Relaxed crystal structures

Mg6Se5S (C2/m), relaxed in r2SCAN:
{"group": "C2/m", "cell": {"a": 6.639, "b": 11.499, "c": 6.636, "beta": 109.45}, "sites": [["Mg", "4i", 0.2574, 0, 0.7463], ["Mg", "8j", 0.2447, 0.3375, 0.7468], ["Se", "2a", 0, 0, 0], ["Se", "4g", 0, 0.3331, 0], ["Se", "4h", 0, 0.167, 0.5], ["S", "2d", 0, 0.5, 0.5]]}

Mg4ZnSe5 (R3m), relaxed in r2SCAN:
{"group": "R3m", "cell": {"a": 4.158, "c": 51.049}, "sites": [["Mg", "3a", 0, 0, 0], ["Mg", "3a", 0, 0, 0.1981], ["Mg", "3a", 0, 0, 0.401], ["Mg", "3a", 0, 0, 0.599], ["Zn", "3a", 0, 0, 0.7994], ["Se", "3a", 0, 0, 0.1476], ["Se", "3a", 0, 0, 0.3507], ["Se", "3a", 0, 0, 0.5487], ["Se", "3a", 0, 0, 0.7513], ["Se", "3a", 0, 0, 0.9497]]}

Mg2PN3 (Cmc21), relaxed in r2SCAN:
{"group": "Cmc2_1", "cell": {"a": 9.713, "b": 5.647, "c": 4.7}, "sites": [["Mg", "8b", 0.1633, 0.1661, 0], ["P", "4a", 0, 0.338, 0.4776], ["N", "4a", 0, 0.3899, 0.1229], ["N", "8b", 0.1406, 0.1969, 0.5495]]}

Mg2PN3 (Cc), relaxed in r2SCAN:
{"group": "Cc", "cell": {"a": 5.339, "b": 9.831, "c": 5.098, "beta": 103.41}, "sites": [["P", "4a", 0, 0.0809, 0], ["Mg", "4a", 0.0193, 0.4122, 0.0179], ["Mg", "4a", 0.015, 0.7545, 0.0135], ["N", "4a", 0.113, 0.0559, 0.3443], ["N", "4a", 0.6913, 0.0832, 0.9228], ["N", "4a", 0.1282, 0.2184, 0.9213]]}

MgMoN2 (P63/mmc), relaxed in r2SCAN:
{"group": "P6_3/mmc", "cell": {"a": 2.908, "c": 10.516}, "sites": [["Mg", "2a", 0, 0, 0], ["Mo", "2c", "1/3", "2/3", 0.25], ["N", "4f", "1/3", "2/3", 0.6273]]}

MgMoN2 (P63/mmc), relaxed in HSEsol:
{"group": "P6_3/mmc", "cell": {"a": 2.876, "c": 10.442}, "sites": [["Mg", "2a", 0, 0, 0], ["Mo", "2c", "1/3", "2/3", 0.25], ["N", "4f", "1/3", "2/3", 0.6284]]}

Mg2SbN3 (Cmc21), relaxed in r2SCAN:
{"group": "Cmc2_1", "cell": {"a": 10.25, "b": 5.892, "c": 5.359}, "sites": [["Mg", "8b", 0.1703, 0.1622, 0], ["Sb", "4a", 0, 0.3242, 0.4941], ["N", "4a", 0, 0.3462, 0.8755], ["N", "8b", 0.1608, 0.1743, 0.3888]]}

BaMgO2 (P3121), relaxed in r2SCAN:
{"group": "P3_121", "cell": {"a": 5.901, "c": 6.75}, "sites": [["Ba", "3a", 0.3451, 0, "1/3"], ["Mg", "3b", 0.4252, 0, "5/6"], ["O", "6c", 0.1315, 0.7024, 0.9601]]}

MgSiN2 (Pna21), relaxed in r2SCAN:
{"group": "Pna2_1", "cell": {"a": 5.268, "b": 6.447, "c": 4.982}, "sites": [["Mg", "4a", 0.0847, 0.6228, 0.9866], ["Si", "4a", 0.0702, 0.1254, -0.0012], ["N", "4a", 0.0485, 0.0954, 0.346], ["N", "4a", 0.1092, 0.6555, 0.4092]]}
